Relaxed point defects in CsGaSb2 (P42/mnm)

Each is one defect in a periodic cell, named by the atoms that it adds and removes. Nearby atoms may have rearranged, and its site needn't be the most stable one. Unless it was free, the lattice is the bulk crystal's, which may come from another functional.

One interstitial Ga atom (Cs16Ga17Sb32, charge +1), loosely relaxed in r2SCAN+rVV10:
65
Lattice="11.8057 0 0 0 11.8057 0 0 0 16.4694" pbc="T T T"
Sb 0.969 0.969 2.505
Sb 4.931 4.93 2.506
Sb 6.921 1.02 2.583
Sb 10.785 4.885 2.579
Sb 1.016 6.921 2.587
Sb 7.01 7.01 2.606
Sb 10.694 10.697 2.601
Sb 4.887 10.789 2.577
Ga 2.961 2.926 3.226
Ga 11.742 2.916 4.082
Ga 5.97 2.991 4.087
Ga 8.887 5.93 4.147
Ga 2.992 5.97 4.085
Ga 11.779 8.826 4.146
Ga 5.93 8.889 4.146
Ga 2.918 11.74 4.083
Ga 8.822 11.779 4.147
Sb 3.986 1.92 5.671
Sb 9.854 1.921 5.676
Sb 1.924 3.983 5.661
Sb 7.855 3.988 5.683
Sb 9.87 7.841 5.725
Sb 3.983 7.86 5.678
Sb 1.917 9.859 5.682
Sb 7.832 9.877 5.735
Cs 1.269 1.267 8.306
Cs 7.23 1.291 8.288
Cs 4.638 4.635 8.307
Cs 10.487 4.607 8.286
Cs 1.298 7.224 8.282
Cs 7.2 7.194 8.289
Cs 4.611 10.48 8.286
Cs 10.516 10.509 8.289
Sb 3.97 1.932 10.804
Sb 9.875 1.932 10.809
Sb 1.941 3.963 10.811
Sb 7.846 3.959 10.82
Sb 3.971 7.834 10.807
Sb 9.877 7.833 10.823
Sb 1.945 9.863 10.818
Sb 7.849 9.861 10.828
Ga 2.951 0 12.341
Ga 8.859 0.001 12.342
Ga 0 2.95 12.34
Ga 5.902 2.952 12.341
Ga 2.954 5.904 12.34
Ga 8.855 5.9 12.347
Ga 0.004 8.855 12.345
Ga 5.903 8.851 12.342
Sb 1.02 1.018 13.869
Sb 6.924 1.017 13.86
Sb 4.886 4.886 13.867
Sb 10.788 4.879 13.868
Sb 1.022 6.921 13.865
Sb 6.925 6.924 13.868
Sb 4.884 10.782 13.862
Sb 10.788 10.784 13.867
Cs 10.115 1.638 16.422
Cs 4.247 1.656 16.362
Cs 1.657 4.249 16.386
Cs 7.595 4.267 16.436
Cs 4.27 7.594 16.427
Cs 10.148 7.559 16.421
Cs 1.638 10.112 16.432
Cs 7.562 10.147 16.429

One interstitial Ga atom (Cs16Ga17Sb32, charge +3), relaxed in r2SCAN+rVV10:
65
Lattice="11.8057 0 0 0 11.8057 0 0 0 16.4694" pbc="T T T"
Cs 4.297 1.73 0.034
Cs 1.698 4.268 0.112
Cs 7.373 4.352 0.082
Cs 4.325 7.34 0.096
Ga 11.151 11.012 0.423
Sb 0.754 0.726 2.388
Sb 6.829 0.92 2.543
Sb 10.628 4.894 2.504
Sb 0.903 6.886 2.549
Sb 4.849 10.636 2.485
Sb 4.815 4.823 2.667
Sb 6.85 6.863 2.689
Sb 10.532 10.573 2.939
Ga 11.627 2.872 3.884
Ga 2.864 11.62 3.921
Ga 5.785 2.817 4.096
Ga 2.805 5.816 4.087
Ga 8.741 5.773 4.175
Ga 5.751 8.76 4.162
Ga 11.692 8.543 4.297
Ga 8.488 11.718 4.283
Sb 3.774 1.765 5.484
Sb 1.755 3.787 5.466
Sb 9.839 1.792 5.568
Sb 7.773 3.762 5.624
Sb 3.76 7.784 5.63
Sb 1.785 9.846 5.613
Sb 9.681 7.676 5.795
Sb 7.644 9.711 5.793
Cs 4.594 4.603 7.829
Cs 10.553 4.557 8.065
Cs 4.547 10.546 8.12
Cs 10.498 10.516 8.149
Cs 1.316 1.307 8.348
Cs 7.252 1.288 8.403
Cs 1.283 7.262 8.429
Cs 7.19 7.191 8.687
Sb 4.12 2.079 10.722
Sb 2.097 4.107 10.731
Sb 8.055 4.039 10.835
Sb 10.044 1.983 10.886
Sb 4.043 8.037 10.852
Sb 1.988 10.028 10.941
Sb 10.049 8.014 10.992
Sb 8.033 10.028 10.982
Ga 3.123 0.198 12.315
Ga 0.191 3.113 12.296
Ga 6.036 3.08 12.286
Ga 3.072 6.028 12.306
Ga 8.96 6.02 12.382
Ga 6.039 8.949 12.373
Ga 8.916 0.193 12.516
Ga 0.191 8.894 12.561
Sb 4.959 4.951 13.814
Sb 10.942 4.999 13.823
Sb 5.071 10.97 13.793
Sb 1.281 1.293 13.924
Sb 6.984 6.979 13.89
Sb 6.999 1.244 13.966
Sb 1.215 6.938 13.991
Sb 11.078 11.072 14.019
Cs 2.319 10.12 15.956
Cs 10.111 2.218 16.151
Cs 10.082 7.484 16.352
Cs 7.503 10.094 16.395

One interstitial Ga atom (Cs16Ga17Sb32, charge -1), loosely relaxed in r2SCAN+rVV10:
65
Lattice="11.8057 0 0 0 11.8057 0 0 0 16.4694" pbc="T T T"
Cs 10.207 1.682 0.034
Cs 1.662 4.233 0.016
Cs 4.218 7.501 0.035
Cs 7.496 4.215 0.056
Cs 1.688 10.215 0.059
Sb 7.001 0.939 2.414
Sb 10.696 4.969 2.41
Sb 0.928 7.009 2.416
Sb 4.959 10.708 2.412
Sb 6.887 6.891 2.569
Sb 10.817 10.824 2.567
Sb 1.188 1.202 2.676
Sb 4.699 4.71 2.675
Ga 6.045 2.783 4.091
Ga 11.659 3.134 4.094
Ga 2.77 6.048 4.093
Ga 8.852 5.955 4.066
Ga 5.948 8.856 4.062
Ga 11.752 8.86 4.067
Ga 3.12 11.665 4.092
Ga 8.853 11.761 4.064
Ga 2.944 2.963 4.151
Sb 9.827 1.928 5.598
Sb 7.865 3.993 5.606
Sb 3.98 7.876 5.598
Sb 1.916 9.838 5.604
Sb 9.858 7.85 5.66
Sb 7.833 9.875 5.663
Sb 4.501 1.405 5.754
Sb 1.39 4.514 5.768
Cs 1.396 1.407 7.807
Cs 4.496 4.511 7.808
Cs 7.291 1.252 8.286
Cs 10.409 4.661 8.285
Cs 7.135 7.135 8.255
Cs 1.242 7.3 8.287
Cs 4.655 10.416 8.278
Cs 10.573 10.577 8.252
Sb 3.975 1.932 10.718
Sb 1.953 3.952 10.716
Sb 9.895 1.934 10.801
Sb 7.843 3.951 10.814
Sb 3.974 7.816 10.794
Sb 9.879 7.833 10.816
Sb 1.955 9.869 10.809
Sb 7.861 9.852 10.823
Ga 2.976 0.02 12.302
Ga 8.87 0.005 12.343
Ga 5.886 2.929 12.304
Ga 0.041 2.958 12.301
Ga 2.947 5.867 12.296
Ga 8.859 5.889 12.349
Ga 5.899 8.842 12.339
Ga 0.02 8.853 12.347
Sb 4.866 4.851 13.847
Sb 1.056 1.038 13.85
Sb 6.92 1.024 13.855
Sb 10.812 4.859 13.856
Sb 1.047 6.899 13.853
Sb 6.9 6.89 13.868
Sb 4.879 10.789 13.854
Sb 10.824 10.808 13.869
Cs 10.115 7.594 16.297
Cs 7.606 10.099 16.334
Cs 4.236 1.662 16.451

One interstitial Ga atom (Cs16Ga17Sb32, charge -3), loosely relaxed in r2SCAN+rVV10:
65
Lattice="11.8057 0 0 0 11.8057 0 0 0 16.4694" pbc="T T T"
Cs 1.744 4.159 0.09
Cs 4.378 1.519 0.428
Cs 7.456 10.251 0.419
Sb 7.579 1.565 2.286
Sb 4.331 10.124 2.289
Sb 10.673 4.94 2.427
Sb 0.966 7.036 2.432
Sb 6.857 6.863 2.629
Sb 10.845 10.853 2.63
Sb 1.167 1.189 2.729
Sb 4.716 4.734 2.734
Ga 8.872 0.129 4.022
Ga 5.776 8.835 4.024
Ga 6.202 2.839 4.059
Ga 11.634 3.126 4.128
Ga 8.844 5.925 4.095
Ga 2.78 6.074 4.131
Ga 11.788 8.869 4.098
Ga 3.061 11.51 4.058
Ga 2.979 2.92 4.17
Sb 7.738 9.972 5.516
Sb 4.623 1.279 5.59
Sb 9.788 7.923 5.612
Sb 9.88 1.95 5.748
Sb 7.912 4.03 5.76
Sb 1.422 4.481 5.784
Sb 3.954 7.831 5.751
Sb 1.875 9.801 5.766
Cs 1.501 1.346 7.72
Cs 4.556 4.405 7.713
Cs 7.133 7.161 8.168
Cs 10.547 10.579 8.165
Cs 7.297 1.229 8.262
Cs 10.465 4.656 8.336
Cs 1.245 7.247 8.334
Cs 4.68 10.415 8.263
Sb 4.01 1.895 10.711
Sb 1.986 3.918 10.694
Sb 9.899 1.915 10.796
Sb 7.846 3.931 10.804
Sb 3.988 7.81 10.795
Sb 9.875 7.836 10.802
Sb 1.974 9.864 10.804
Sb 7.856 9.855 10.806
Ga 8.86 0.002 12.345
Ga 0.057 2.943 12.282
Ga 5.913 2.884 12.314
Ga 2.957 5.849 12.282
Ga 8.862 5.879 12.334
Ga 0.025 8.849 12.334
Ga 5.9 8.854 12.342
Ga 3.019 11.797 12.315
Sb 1.087 1.025 13.825
Sb 4.879 4.819 13.82
Sb 10.83 4.858 13.84
Sb 1.048 6.886 13.843
Sb 6.901 6.895 13.842
Sb 10.819 10.808 13.846
Sb 6.937 0.998 13.907
Sb 4.902 10.773 13.909
Cs 10.047 7.662 16.344
Cs 10.361 1.751 16.429
Cs 7.571 4.332 16.441
Cs 4.155 7.347 16.426
Cs 1.565 10.137 16.431

One interstitial Ga atom (Cs16Ga17Sb32, charge +2, atomic moments summing to 0.4 μB), loosely relaxed in r2SCAN+rVV10:
65
Lattice="11.8057 0 0 0 11.8057 0 0 0 16.4694" pbc="T T T"
Cs 10.083 1.739 0.133
Cs 1.619 4.21 0.127
Cs 7.488 4.311 0.081
Cs 10.141 7.612 0.053
Cs 3.923 7.513 0.657
Ga 0.676 10.543 0.657
Sb 4.819 10.724 2.533
Sb 0.924 0.863 2.623
Sb 6.813 0.98 2.571
Sb 10.634 4.833 2.609
Sb 4.824 4.76 2.692
Sb 0.867 6.83 2.688
Sb 6.85 6.836 2.667
Sb 10.658 10.682 2.753
Ga 11.665 2.892 4.084
Ga 5.789 8.79 4.124
Ga 2.902 11.677 4.108
Ga 5.819 2.835 4.206
Ga 2.847 5.801 4.161
Ga 8.743 5.812 4.209
Ga 11.697 8.722 4.248
Ga 8.637 11.765 4.178
Sb 1.813 3.834 5.629
Sb 3.846 1.809 5.671
Sb 9.789 1.842 5.659
Sb 7.758 3.858 5.723
Sb 3.849 7.785 5.653
Sb 9.722 7.762 5.745
Sb 1.842 9.815 5.686
Sb 7.693 9.795 5.694
Cs 4.575 4.659 7.954
Cs 10.514 4.622 8.092
Cs 10.495 10.526 8.088
Cs 4.557 10.527 8.151
Cs 1.261 1.343 8.373
Cs 7.171 1.305 8.359
Cs 7.164 7.236 8.445
Cs 1.273 7.256 8.35
Sb 4.031 2.222 10.724
Sb 9.938 2.029 10.773
Sb 7.913 4.1 10.774
Sb 1.956 4.168 10.793
Sb 9.964 7.916 10.881
Sb 3.983 7.984 10.89
Sb 1.926 10.005 10.863
Sb 8.006 9.982 10.86
Ga 2.937 0.322 12.175
Ga 0.05 3.05 12.307
Ga 5.93 3.256 12.334
Ga 6.065 8.879 12.303
Ga 9.067 0.108 12.408
Ga 2.941 6.034 12.407
Ga 8.848 6.005 12.394
Ga 0.026 8.901 12.465
Sb 5.311 11.295 13.223
Sb 7.178 1.39 13.843
Sb 1.119 1.183 13.929
Sb 10.699 4.828 13.9
Sb 4.853 5.057 13.981
Sb 0.898 6.805 13.957
Sb 6.924 7.042 13.994
Sb 10.953 10.908 14.06
Cs 2.77 9.559 14.562
Cs 7.494 10.188 16.349
Cs 4.179 1.565 16.41

One interstitial Ga atom (Cs16Ga17Sb32, charge -2, atomic moments summing to 0.3 μB), loosely relaxed in r2SCAN+rVV10:
65
Lattice="11.8057 0 0 0 11.8057 0 0 0 16.4694" pbc="T T T"
Cs 4.248 1.656 0.05
Cs 10.222 1.686 0.052
Cs 1.669 4.233 0.08
Cs 7.494 4.217 0.082
Cs 4.217 7.487 0.052
Cs 1.687 10.215 0.082
Sb 7.089 1.051 2.359
Sb 10.649 4.915 2.402
Sb 0.988 7.06 2.401
Sb 4.852 10.62 2.359
Sb 6.883 6.889 2.594
Sb 10.82 10.826 2.595
Sb 1.19 1.194 2.705
Sb 4.708 4.713 2.705
Ga 8.842 0.004 4.044
Ga 5.9 8.867 4.043
Ga 6.094 2.783 4.084
Ga 11.628 3.124 4.097
Ga 8.852 5.928 4.072
Ga 2.779 6.081 4.097
Ga 11.782 8.857 4.071
Ga 3.119 11.614 4.084
Ga 2.961 2.943 4.166
Sb 9.832 1.919 5.649
Sb 3.985 7.877 5.649
Sb 7.826 9.882 5.626
Sb 4.53 1.373 5.738
Sb 7.873 3.995 5.659
Sb 9.858 7.852 5.651
Sb 1.907 9.835 5.66
Sb 1.393 4.511 5.753
Cs 1.422 1.392 7.784
Cs 4.511 4.482 7.784
Cs 7.147 7.134 8.226
Cs 10.576 10.562 8.225
Cs 7.299 1.23 8.286
Cs 10.43 4.65 8.287
Cs 1.255 7.28 8.288
Cs 4.674 10.41 8.286
Sb 3.996 1.909 10.726
Sb 1.974 3.93 10.725
Sb 9.908 1.917 10.806
Sb 7.849 3.934 10.814
Sb 3.988 7.802 10.808
Sb 9.887 7.823 10.825
Sb 7.866 9.844 10.834
Sb 1.971 9.861 10.815
Ga 2.997 0.004 12.319
Ga 0.054 2.939 12.308
Ga 5.901 2.909 12.319
Ga 2.965 5.849 12.309
Ga 8.868 5.869 12.354
Ga 0.036 8.843 12.354
Ga 5.909 8.827 12.36
Ga 8.884 11.801 12.359
Sb 1.072 1.023 13.863
Sb 6.939 1.011 13.879
Sb 4.882 4.834 13.864
Sb 10.823 4.843 13.859
Sb 1.061 6.886 13.859
Sb 6.916 6.875 13.882
Sb 4.893 10.772 13.88
Sb 10.836 10.795 13.882
Cs 10.129 7.581 16.347
Cs 7.601 10.109 16.444

One interstitial Sb atom (Cs16Ga16Sb33, charge +1), loosely relaxed in r2SCAN+rVV10:
65
Lattice="11.8057 0 0 0 11.8057 0 0 0 16.4694" pbc="T T T"
Cs 4.331 1.571 0.249
Cs 7.443 10.266 0.297
Sb 4.223 10.171 2.448
Sb 7.535 1.675 2.451
Sb 10.756 4.901 2.542
Sb 1.007 6.958 2.537
Sb 0.974 1.054 2.562
Sb 4.854 4.931 2.566
Sb 6.918 6.911 2.565
Sb 10.802 10.795 2.568
Sb 5.86 0.037 3.931
Ga 11.769 3 4.113
Ga 2.905 5.944 4.112
Ga 8.86 5.904 4.124
Ga 0.001 8.849 4.123
Ga 9.068 0.188 4.157
Ga 6.067 3.217 4.164
Ga 5.72 8.645 4.155
Ga 2.689 11.652 4.162
Sb 7.769 9.946 5.541
Sb 4 1.908 5.552
Sb 1.967 3.94 5.59
Sb 9.803 7.908 5.594
Sb 9.96 2.051 5.842
Sb 3.855 7.756 5.838
Sb 7.931 4.084 5.858
Sb 1.821 9.784 5.853
Cs 1.319 1.285 8.245
Cs 7.191 1.301 8.272
Cs 4.619 4.586 8.256
Cs 7.183 7.25 8.252
Cs 4.602 10.517 8.28
Cs 10.458 10.526 8.258
Cs 10.54 4.636 8.442
Cs 1.262 7.167 8.429
Sb 3.992 1.907 10.807
Sb 9.847 1.917 10.823
Sb 1.966 3.934 10.809
Sb 7.821 3.95 10.824
Sb 3.976 7.854 10.82
Sb 9.833 7.87 10.809
Sb 1.947 9.882 10.826
Sb 7.805 9.896 10.826
Ga 11.804 2.945 12.32
Ga 2.953 5.901 12.322
Ga 8.842 5.908 12.324
Ga 11.795 8.862 12.326
Ga 8.817 0.012 12.37
Ga 5.906 2.923 12.362
Ga 5.882 8.885 12.367
Ga 2.973 11.8 12.361
Sb 1.03 1.023 13.847
Sb 4.877 4.867 13.845
Sb 10.788 4.89 13.833
Sb 1.008 6.915 13.835
Sb 6.91 6.936 13.842
Sb 10.768 10.794 13.846
Sb 6.91 1.018 13.933
Sb 4.876 10.791 13.934
Cs 10.247 1.736 16.28
Cs 7.627 4.36 16.287
Cs 4.164 7.458 16.278
Cs 1.534 10.076 16.286
Cs 1.696 4.205 16.397
Cs 10.074 7.631 16.355

One interstitial Sb atom (Cs16Ga16Sb33, charge +3), loosely relaxed in r2SCAN+rVV10:
65
Lattice="11.8057 0 0 0 11.8057 0 0 0 16.4694" pbc="T T T"
Cs 10.164 7.39 0.017
Cs 1.67 4.23 0.067
Sb 6.902 1.109 2.407
Sb 10.416 3.229 2.484
Sb 4.945 4.997 2.499
Sb 6.952 7.046 2.494
Sb 4.881 10.879 2.517
Sb 10.834 10.859 2.499
Sb 1.011 1.149 2.579
Sb 1.157 7.114 2.597
Ga 8.739 11.713 3.874
Ga 5.968 3.066 4.012
Sb 11.236 5.426 3.98
Ga 3.136 6.094 4.087
Ga 0.082 9.048 4.145
Ga 5.95 8.988 4.1
Ga 3.115 0.08 4.207
Ga 8.612 6.217 4.329
Ga 0.459 2.705 4.688
Sb 9.674 2.162 5.068
Sb 4.196 2.021 5.671
Sb 7.729 4.121 5.739
Sb 4.065 7.985 5.698
Sb 9.864 8.119 5.728
Sb 2.018 9.988 5.723
Sb 7.822 10.081 5.698
Sb 2.3 4.118 5.829
Cs 1.444 1.209 8.223
Cs 7.256 1.265 8.245
Cs 1.32 7.169 8.196
Cs 7.207 7.209 8.184
Cs 10.571 4.502 8.313
Cs 4.699 10.446 8.479
Cs 10.629 10.451 8.544
Cs 4.732 4.544 8.638
Sb 3.948 1.777 10.821
Sb 9.899 1.783 10.805
Sb 1.912 3.801 10.845
Sb 7.889 3.807 10.832
Sb 9.865 7.603 10.773
Sb 3.964 7.658 10.798
Sb 1.964 9.686 10.794
Sb 7.858 9.663 10.805
Ga 5.907 2.8 12.305
Ga 2.95 5.737 12.346
Ga 0.019 8.62 12.256
Ga 5.904 8.667 12.313
Ga 2.957 11.621 12.318
Ga 8.876 11.611 12.297
Ga 0.004 2.776 12.38
Ga 8.884 5.72 12.379
Sb 1.028 0.803 13.838
Sb 6.903 0.828 13.769
Sb 4.904 4.728 13.838
Sb 10.816 10.524 13.777
Sb 4.887 10.603 13.822
Sb 10.817 4.725 13.923
Sb 1.03 6.774 13.871
Sb 6.943 6.769 13.85
Cs 9.951 1.393 15.878
Cs 4.204 1.598 16.177
Cs 4.236 7.51 16.229
Cs 7.535 4.146 16.358
Cs 7.577 10.029 16.365
Cs 1.688 10.09 16.422

One interstitial Sb atom (Cs16Ga16Sb33, charge -1), loosely relaxed in r2SCAN+rVV10:
65
Lattice="11.8057 0 0 0 11.8057 0 0 0 16.4694" pbc="T T T"
Cs 10.05 7.66 0.023
Cs 1.69 4.212 0.461
Cs 7.352 10.354 0.47
Sb 4.846 1.052 1.661
Sb 7.413 1.683 2.612
Sb 4.218 10.291 2.613
Sb 0.995 1.023 2.667
Sb 4.879 4.906 2.667
Sb 10.698 4.954 2.681
Sb 0.95 7.011 2.682
Sb 6.882 6.972 2.675
Sb 10.735 10.825 2.673
Ga 8.812 0.084 4.169
Ga 11.772 2.99 4.161
Ga 2.912 5.935 4.161
Ga 8.789 5.965 4.233
Ga 5.817 8.894 4.171
Ga 11.744 8.92 4.233
Ga 5.972 3.093 4.286
Ga 2.809 11.735 4.285
Sb 4.008 1.894 5.695
Sb 9.867 1.997 5.748
Sb 1.958 3.944 5.689
Sb 3.902 7.841 5.749
Sb 9.764 7.944 5.715
Sb 7.722 9.985 5.678
Sb 7.891 4.096 5.913
Sb 1.804 9.818 5.917
Cs 7.185 1.273 8.236
Cs 7.152 7.19 8.189
Cs 4.631 10.524 8.235
Cs 10.517 10.558 8.187
Cs 1.342 1.273 8.271
Cs 4.63 4.561 8.269
Cs 10.609 4.595 8.305
Cs 1.307 7.099 8.309
Sb 9.937 7.773 10.702
Sb 7.896 9.813 10.669
Sb 9.912 1.9 10.753
Sb 7.909 3.942 10.796
Sb 4.006 7.796 10.753
Sb 1.964 9.8 10.797
Sb 4.032 1.873 10.898
Sb 2.008 3.895 10.882
Ga 5.968 8.853 12.22
Ga 8.857 11.742 12.22
Ga 0.004 2.892 12.334
Ga 3.012 5.899 12.333
Ga 8.971 5.872 12.318
Ga 0.033 8.739 12.317
Ga 6.035 2.926 12.356
Ga 2.978 11.675 12.356
Sb 0.862 0.817 13.753
Sb 5.088 5.043 13.753
Sb 7.085 7.042 13.794
Sb 10.668 10.625 13.793
Sb 7.035 0.921 13.865
Sb 10.856 4.828 13.915
Sb 1.076 6.853 13.913
Sb 4.984 10.676 13.865
Cs 3.816 2.086 15.009
Cs 10.211 1.685 16.408
Cs 7.55 4.31 16.436
Cs 4.217 7.496 16.407
Cs 1.595 10.16 16.433

One interstitial Sb atom (Cs16Ga16Sb33, charge -3), relaxed in r2SCAN+rVV10:
65
Lattice="11.8057 0 0 0 11.8057 0 0 0 16.4694" pbc="T T T"
Cs 1.611 4.191 0.104
Cs 1.569 10.178 0.238
Cs 4.424 1.712 0.374
Cs 7.524 10.506 0.374
Sb 7.763 2.238 2.165
Sb 10.296 4.566 2.303
Sb 0.83 6.959 2.321
Sb 4.782 4.98 2.492
Sb 6.909 6.9 2.526
Sb 0.704 0.965 2.634
Sb 4.708 10.601 2.657
Sb 10.485 10.697 2.761
Ga 8.641 0.464 3.893
Ga 5.978 3.082 3.937
Ga 2.7 5.962 3.898
Ga 2.723 11.741 4.034
Ga 11.516 3.001 4.082
Ga 8.767 5.762 4.112
Ga 11.687 8.674 4.131
Ga 5.815 8.608 4.236
Sb 6.23 11.667 4.835
Sb 3.917 1.993 5.326
Sb 1.596 4.143 5.51
Sb 3.736 7.716 5.623
Sb 1.799 9.805 5.651
Sb 9.728 1.971 5.784
Sb 7.675 4.006 5.813
Sb 10.146 7.279 5.756
Sb 7.875 9.348 5.767
Cs 1.348 1.247 7.928
Cs 4.413 4.579 7.901
Cs 10.452 10.44 7.933
Cs 4.682 10.351 8.017
Cs 1.197 7.142 8.241
Cs 7.085 1.226 8.255
Cs 10.54 4.523 8.291
Cs 7.141 6.979 8.39
Sb 3.978 1.933 10.712
Sb 1.921 3.919 10.707
Sb 3.924 7.865 10.692
Sb 1.91 9.91 10.693
Sb 9.866 1.878 10.835
Sb 7.848 3.918 10.815
Sb 9.859 7.879 10.751
Sb 7.853 9.929 10.754
Ga 2.9 5.915 12.204
Ga 5.848 8.926 12.204
Ga 0.017 2.936 12.31
Ga 5.868 2.947 12.318
Ga 8.845 5.929 12.281
Ga 0.017 8.862 12.268
Ga 2.969 11.799 12.252
Ga 8.843 11.79 12.394
Sb 6.841 7.004 13.709
Sb 1.095 1.002 13.827
Sb 4.805 4.934 13.764
Sb 10.823 4.931 13.788
Sb 1.048 6.947 13.815
Sb 6.861 1.013 13.875
Sb 4.846 10.779 13.856
Sb 10.845 10.761 13.853
Cs 7.623 4.462 16.018
Cs 10.222 1.729 16.192
Cs 9.974 7.638 16.39
Cs 4.21 7.635 16.468

One interstitial Sb atom (Cs16Ga16Sb33, charge +2, atomic moments summing to 0.5 μB), loosely relaxed in r2SCAN+rVV10:
65
Lattice="11.8057 0 0 0 11.8057 0 0 0 16.4694" pbc="T T T"
Cs 1.697 10.108 0.005
Cs 10.168 7.373 0.068
Cs 1.528 4.202 0.239
Sb 6.921 1.12 2.429
Sb 9.879 3.216 2.427
Sb 4.951 4.979 2.534
Sb 6.976 7.015 2.52
Sb 4.885 10.867 2.52
Sb 10.866 10.891 2.53
Sb 1.103 1.135 2.616
Sb 1.189 7.123 2.645
Sb 11.147 5.348 3.748
Ga 8.769 11.738 3.907
Ga 5.99 3.056 4.05
Ga 5.963 8.984 4.082
Ga 3.063 0.07 4.163
Ga 3.137 6.031 4.162
Ga 0.068 9.047 4.169
Ga 8.638 6.234 4.394
Ga 0.498 2.944 4.452
Sb 9.756 2.188 5.076
Sb 4.222 1.953 5.684
Sb 4.092 7.979 5.694
Sb 2.033 9.974 5.723
Sb 7.817 10.086 5.7
Sb 7.749 4.119 5.773
Sb 9.873 8.137 5.769
Sb 2.352 4.067 5.891
Cs 1.433 1.227 8.159
Cs 7.295 1.272 8.208
Cs 1.355 7.154 8.167
Cs 7.211 7.233 8.17
Cs 10.585 4.519 8.277
Cs 4.696 10.466 8.443
Cs 10.635 10.432 8.533
Cs 4.764 4.532 8.62
Sb 3.949 1.777 10.807
Sb 9.914 1.782 10.804
Sb 1.91 3.802 10.826
Sb 7.904 3.806 10.832
Sb 9.883 7.606 10.776
Sb 3.981 7.675 10.788
Sb 1.971 9.689 10.787
Sb 7.878 9.673 10.799
Ga 5.91 2.799 12.299
Ga 2.944 5.752 12.32
Ga 0.044 8.607 12.269
Ga 5.921 8.677 12.311
Ga 2.972 11.618 12.315
Ga 8.895 11.61 12.304
Ga 0.018 2.777 12.382
Ga 8.894 5.725 12.382
Sb 1.045 0.795 13.835
Sb 6.909 0.826 13.772
Sb 4.883 4.739 13.812
Sb 6.94 6.771 13.849
Sb 10.834 10.512 13.785
Sb 4.897 10.601 13.833
Sb 10.825 4.725 13.928
Sb 1.047 6.758 13.894
Cs 9.979 1.385 15.856
Cs 4.178 1.631 16.208
Cs 7.423 4.111 16.255
Cs 4.24 7.482 16.277
Cs 7.58 10.045 16.418

One interstitial Sb atom (Cs16Ga16Sb33, charge -2, atomic moments summing to 0.4 μB), loosely relaxed in r2SCAN+rVV10:
65
Lattice="11.8057 0 0 0 11.8057 0 0 0 16.4694" pbc="T T T"
Cs 1.658 4.193 0.033
Cs 4.243 7.561 0.008
Cs 1.635 10.143 0.119
Cs 4.396 1.66 0.339
Cs 7.522 10.516 0.349
Sb 7.696 2.272 2.128
Sb 10.397 4.66 2.355
Sb 0.79 6.888 2.402
Sb 4.751 4.883 2.537
Sb 6.858 6.812 2.544
Sb 0.838 0.956 2.565
Sb 10.605 10.722 2.571
Sb 4.735 10.553 2.71
Ga 8.813 0.513 3.681
Ga 2.691 5.875 3.943
Ga 11.564 2.934 4.034
Ga 5.955 2.967 4.013
Ga 8.727 5.719 4.117
Ga 11.609 8.713 4.072
Ga 2.746 11.681 4.066
Ga 5.673 8.491 4.22
Sb 6.49 11.616 4.699
Sb 3.863 1.923 5.408
Sb 1.69 3.953 5.505
Sb 1.696 9.78 5.628
Sb 9.76 1.908 5.729
Sb 9.906 7.476 5.692
Sb 3.615 7.678 5.664
Sb 7.7 3.944 5.819
Sb 7.555 9.24 6.001
Cs 4.424 4.572 7.884
Cs 10.383 10.456 7.915
Cs 4.494 10.465 7.967
Cs 1.281 1.236 8.101
Cs 10.504 4.523 8.185
Cs 7.105 1.23 8.296
Cs 1.137 7.188 8.3
Cs 7.107 6.93 8.667
Sb 3.99 1.975 10.713
Sb 1.941 3.974 10.708
Sb 3.914 7.932 10.671
Sb 1.908 9.962 10.721
Sb 9.911 1.9 10.82
Sb 7.898 3.915 10.83
Sb 9.899 7.924 10.786
Sb 7.88 9.962 10.762
Ga 2.935 5.968 12.197
Ga 5.852 8.972 12.191
Ga 2.986 0.043 12.27
Ga 0.049 2.967 12.307
Ga 5.892 2.968 12.313
Ga 8.867 5.957 12.285
Ga 0.037 8.919 12.315
Ga 8.861 0.022 12.392
Sb 4.835 4.966 13.749
Sb 6.853 7.046 13.69
Sb 1.105 1.046 13.846
Sb 10.851 4.96 13.783
Sb 1.075 6.976 13.818
Sb 6.882 1.043 13.874
Sb 4.866 10.808 13.856
Sb 10.845 10.82 13.88
Cs 7.665 4.485 15.955
Cs 10.26 1.745 16.216
Cs 9.979 7.676 16.356

Cs in place of one Ga atom (Cs17Ga15Sb32, charge +2, atomic moments summing to 0.9 μB), relaxed in r2SCAN+rVV10:
64
Lattice="11.8057 0 0 0 11.8057 0 0 0 16.4694" pbc="T T T"
Cs 10.199 7.538 0.038
Cs 1.75 4.336 0.079
Cs 1.671 10.302 0.079
Cs 9.327 2.811 2.528
Sb 5.006 4.78 2.496
Sb 6.715 0.755 2.62
Sb 7.04 6.806 2.589
Sb 1.234 7.363 2.564
Sb 4.774 10.548 2.641
Sb 10.864 11.179 2.783
Sb 1.256 1.331 2.895
Sb 11.4 5.248 3.131
Ga 2.989 5.791 3.954
Ga 5.885 2.849 4.141
Ga 8.987 5.979 4.236
Ga 5.876 8.645 4.173
Ga 11.802 9.113 4.194
Ga 3.076 11.693 4.303
Ga 8.668 11.737 4.293
Sb 1.579 3.501 4.909
Sb 7.804 3.949 5.703
Sb 3.897 7.635 5.73
Sb 9.907 7.945 5.724
Sb 4.026 1.911 5.752
Sb 1.976 9.804 5.822
Sb 7.729 9.771 5.769
Sb 9.644 1.813 5.955
Cs 1.298 1.293 8.212
Cs 4.535 4.632 8.194
Cs 10.515 4.611 8.234
Cs 4.667 10.465 8.227
Cs 10.536 10.547 8.349
Cs 7.204 7.112 8.362
Cs 1.226 7.207 8.399
Cs 7.075 1.262 8.569
Sb 3.982 1.966 10.772
Sb 1.935 3.972 10.798
Sb 4.02 7.837 10.768
Sb 9.906 7.8 10.819
Sb 7.894 9.845 10.831
Sb 2.003 9.875 10.757
Sb 9.93 1.954 10.859
Sb 7.91 3.984 10.869
Ga 5.92 2.956 12.319
Ga 2.967 5.927 12.29
Ga 0.092 8.806 12.268
Ga 5.93 8.853 12.321
Ga 3.03 11.793 12.273
Ga 8.912 11.782 12.345
Ga 0.059 2.958 12.386
Ga 8.911 5.91 12.404
Sb 1.134 0.973 13.818
Sb 6.919 0.984 13.822
Sb 4.868 4.897 13.813
Sb 10.895 10.704 13.795
Sb 10.882 4.925 13.922
Sb 6.925 6.94 13.855
Sb 1.103 6.96 13.884
Sb 4.896 10.762 13.851
Cs 10.127 1.61 15.789
Cs 7.483 4.216 16.09
Cs 4.265 1.637 16.396
Cs 4.276 7.591 16.404
Cs 7.584 10.113 16.39
